Relaxed point defects in Mg6TiO8 (Fm-3m)

Each is one defect in a periodic cell, named by the atoms that it adds and removes. Nearby atoms may have rearranged, and its site needn't be the most stable one. Unless it was free, the lattice is the bulk crystal's, which may come from another functional.

One O vacancy (Mg36O47Ti6), relaxed in HSE06:
89
Lattice="8.4237 4.2119 -4.2119 12.6356 -4.2119 -8.4237 0 8.4237 -8.4237" pbc="T T T"
Mg 18.945 8.423 -18.966
Mg 14.738 6.344 -16.846
O 16.85 6.48 -16.847
O 14.905 8.428 -16.845
O 12.653 4.211 -14.911
Mg 14.738 4.212 -14.715
O 10.536 6.316 -14.743
Mg 12.646 6.315 -14.742
O 14.75 6.328 -14.731
Mg 16.85 6.315 -14.744
Mg 10.54 8.417 -14.748
O 16.85 4.212 -14.579
O 12.643 8.422 -14.581
O 12.64 1.945 -12.636
Mg 10.535 2.107 -12.637
Mg 14.747 2.103 -12.632
Mg 18.944 2.091 -12.636
O 16.846 2.269 -12.633
Ti 8.43 4.215 -12.635
O 10.373 4.212 -12.639
O 14.906 4.214 -12.631
O 8.428 6.159 -12.635
Mg 6.321 6.318 -12.635
Mg 10.536 6.316 -12.638
O 12.643 6.476 -12.636
O 10.694 8.419 -12.638
Mg 10.526 10.503 -12.636
O 8.441 10.699 -12.635
O 12.64 0 -10.69
O 8.429 4.214 -10.69
O 4.215 8.423 -10.692
Mg 10.534 -0.003 -10.53
Mg 14.747 0.004 -10.533
O 10.534 2.105 -10.531
Mg 12.64 2.106 -10.531
O 14.746 2.107 -10.528
Mg 6.325 4.217 -10.524
Mg 10.533 4.211 -10.53
Mg 4.214 6.32 -10.527
O 6.322 6.319 -10.528
Mg 8.428 6.319 -10.53
O 10.534 6.317 -10.531
Mg 12.639 6.315 -10.532
Mg 6.323 8.425 -10.531
Mg 4.211 10.527 -10.527
O 6.322 10.53 -10.53
O 16.847 0.002 -10.366
O 12.64 4.211 -10.371
O 8.428 8.424 -10.369
O 12.653 -2.277 -8.423
Ti 8.431 0 -8.421
O 10.375 -0.007 -8.426
O 8.431 1.945 -8.422
Mg 6.328 2.112 -8.417
Mg 10.537 2.1 -8.429
O 12.641 2.266 -8.426
Ti 4.219 4.209 -8.424
O 6.163 4.215 -8.417
O 10.693 4.21 -8.428
O 4.214 6.155 -8.424
Mg 6.323 6.318 -8.421
O 8.428 6.478 -8.424
Ti 0.005 8.424 -8.424
O 6.483 8.424 -8.424
O 8.431 0 -6.476
O 4.211 4.21 -6.481
Mg 8.427 -2.104 -6.315
Mg 6.324 0.002 -6.316
O 6.325 2.107 -6.316
Mg 8.434 2.106 -6.315
O 10.538 2.095 -6.328
Mg 2.112 4.208 -6.315
Mg 6.309 4.213 -6.303
Mg 10.526 4.211 -6.344
Mg 0.008 6.319 -6.319
O 2.111 6.309 -6.309
Mg 4.211 6.32 -6.32
O 6.322 6.317 -6.317
O 8.442 4.211 -6.147
Ti 4.218 -0.001 -4.215
O 6.162 0.003 -4.212
O 4.211 1.942 -4.214
Mg 2.111 2.109 -4.216
Mg 6.309 2.119 -4.211
Ti 0.003 4.212 -4.212
O 1.949 4.212 -4.212
O 6.43 4.211 -4.211
Mg 0.008 2.105 -2.105
O 2.111 2.115 -2.115
